Relaxed structures from a DFT study of these cases:
- an antiparallel bilayer of HfSe2 in AbC AcB stacking; sites lettered from the bottom, anions in capitals
- an antiparallel bilayer of HfSe2 midway between AbC AcB and AbC BaC stacking; sites lettered from the bottom, anions in capitals
- an antiparallel bilayer of HfSe2 in AbC CbA stacking; sites lettered from the bottom, anions in capitals
- an antiparallel bilayer of HfSe2 sliding from AbC AcB to AbC BaC stacking; sites lettered from the bottom, anions in capitals
- an antiparallel bilayer of HfSe2 with its upper layer shifted 1/6 of the cell's long diagonal from AbC CbA stacking; sites lettered from the bottom, anions in capitals
- an antiparallel bilayer of HfSe2 with its upper layer shifted 5/12 of the cell's long diagonal from AbC CbA stacking; sites lettered from the bottom, anions in capitals

They can include metastable forms, forms that only their symmetry keeps from distorting, and reference structures, such as a clean host or a free molecule. Many lattices were held, and may come from another functional.

A free-standing sheet (2 Hf and 4 Se atoms), relaxed in r2SCAN+rVV10:
6
Lattice="3.2462 -1.8742 0 3.2462 1.8742 0 0 0 24" pbc="T T F"
Se 0 0 7.015
Hf 2.164 0 8.574
Se 4.328 0 10.132
Se 4.328 0 13.868
Hf 2.164 0 15.426
Se 0 0 16.985

A free-standing sheet (2 Hf and 4 Se atoms), relaxed in r2SCAN+rVV10 with the layers' lateral shift held:
6
Lattice="3.2462 -1.8742 0 3.2462 1.8742 0 0 0 24" pbc="T T F"
Se 0.001 0 7.133
Hf 2.167 0 8.692
Se 4.325 0 10.25
Se 5.414 0 13.75
Hf 3.243 0 15.308
Se 1.081 0 16.867

A free-standing sheet (2 Hf and 4 Se atoms), relaxed in r2SCAN+rVV10 with the layers' lateral shift held:
6
Lattice="3.2462 -1.8742 0 3.2462 1.8742 0 0 0 24" pbc="T T F"
Se 6.492 0 7.259
Hf 2.164 0 8.818
Se 4.33 0 10.376
Se 0.54 0 13.623
Hf 4.87 0 15.183
Se 2.706 0 16.741

A free-standing sheet (2 Hf and 4 Se atoms), relaxed in rev-vdW-DF2:
6
Lattice="3.2338 -1.867 0 3.2338 1.867 0 0 0 24" pbc="T T F"
Se 0 0 7.025
Hf 2.156 0 8.608
Se 4.312 0 10.189
Se 4.312 0 13.811
Hf 2.156 0 15.392
Se 0 0 16.975

A free-standing sheet (2 Hf and 4 Se atoms), relaxed in rev-vdW-DF2 with the layers' lateral shift held:
6
Lattice="3.2338 -1.867 0 3.2338 1.867 0 0 0 24" pbc="T T F"
Se 0.001 0 7.136
Hf 2.159 0 8.719
Se 4.308 0 10.301
Se 5.394 0 13.699
Hf 3.23 0 15.281
Se 1.077 0 16.864

A free-standing sheet (2 Hf and 4 Se atoms), relaxed in rev-vdW-DF2 with the layers' lateral shift held:
6
Lattice="3.2338 -1.867 0 3.2338 1.867 0 0 0 24" pbc="T T F"
Se 6.467 0 7.254
Hf 2.155 0 8.837
Se 4.313 0 10.42
Se 0.537 0 13.58
Hf 4.852 0 15.164
Se 2.695 0 16.746

A free-standing sheet (2 Hf and 4 Se atoms), relaxed in optB86b-vdW:
6
Lattice="3.229 -1.8642 0 3.229 1.8642 0 0 0 24" pbc="T T F"
Se 0 0 7.02
Hf 2.153 0 8.605
Se 4.305 0 10.188
Se 4.305 0 13.812
Hf 2.153 0 15.395
Se 0 0 16.98

A free-standing sheet (2 Hf and 4 Se atoms), relaxed in optB86b-vdW with the layers' lateral shift held:
6
Lattice="3.229 -1.8642 0 3.229 1.8642 0 0 0 24" pbc="T T F"
Se 0.001 0 7.13
Hf 2.156 0 8.715
Se 4.301 0 10.299
Se 5.386 0 13.701
Hf 3.226 0 15.285
Se 1.076 0 16.87

A free-standing sheet (2 Hf and 4 Se atoms), relaxed in optB86b-vdW:
6
Lattice="3.229 -1.8642 0 3.229 1.8642 0 0 0 24" pbc="T T F"
Se 0 0 7.272
Hf 2.153 0 8.857
Se 4.305 0 10.443
Se 0 0 13.557
Hf 4.305 0 15.143
Se 2.153 0 16.727

A free-standing sheet (2 Hf and 4 Se atoms), relaxed in optB86b-vdW with the layers' lateral shift held:
6
Lattice="3.229 -1.8642 0 3.229 1.8642 0 0 0 24" pbc="T T F"
Se 6.457 0 7.247
Hf 2.152 0 8.832
Se 4.306 0 10.417
Se 0.537 0 13.583
Hf 4.845 0 15.169
Se 2.691 0 16.753

A free-standing sheet (2 Hf and 4 Se atoms), relaxed in optB86b-vdW with the layers' lateral shift held:
6
Lattice="3.229 -1.8642 0 3.229 1.8642 0 0 0 24" pbc="T T F"
Se 0 0 7.226
Hf 2.153 0 8.811
Se 4.305 0 10.397
Se 1.076 0 13.603
Hf 5.382 0 15.189
Se 3.229 0 16.774

A free-standing sheet (2 Hf and 4 Se atoms), relaxed in LDA:
6
Lattice="3.182 -1.8371 0 3.182 1.8371 0 0 0 24" pbc="T T F"
Se 0 0 7.116
Hf 2.121 0 8.683
Se 4.243 0 10.25
Se 4.243 0 13.75
Hf 2.121 0 15.317
Se 0 0 16.884

A free-standing sheet (2 Hf and 4 Se atoms), relaxed in LDA with the layers' lateral shift held:
6
Lattice="3.182 -1.8371 0 3.182 1.8371 0 0 0 24" pbc="T T F"
Se 0 0 7.226
Hf 2.123 0 8.793
Se 4.24 0 10.36
Se 5.306 0 13.64
Hf 3.18 0 15.207
Se 1.061 0 16.774

A free-standing sheet (2 Hf and 4 Se atoms), relaxed in LDA with the layers' lateral shift held:
6
Lattice="3.182 -1.8371 0 3.182 1.8371 0 0 0 24" pbc="T T F"
Se 6.363 0 7.351
Hf 2.121 0 8.918
Se 4.243 0 10.488
Se 0.529 0 13.512
Hf 4.775 0 15.083
Se 2.652 0 16.648

A free-standing sheet (2 Hf and 4 Se atoms), relaxed in r2SCAN+rVV10 with the layers' lateral shift held:
6
Lattice="3.2462 -1.8742 0 3.2462 1.8742 0 0 0 24" pbc="T T F"
Se 3.246 1.872 7.194
Hf 2.164 -0.002 8.753
Se 4.328 0.004 10.312
Se 1.082 0.465 13.688
Hf 5.411 0.471 15.247
Se 3.246 0.47 16.806
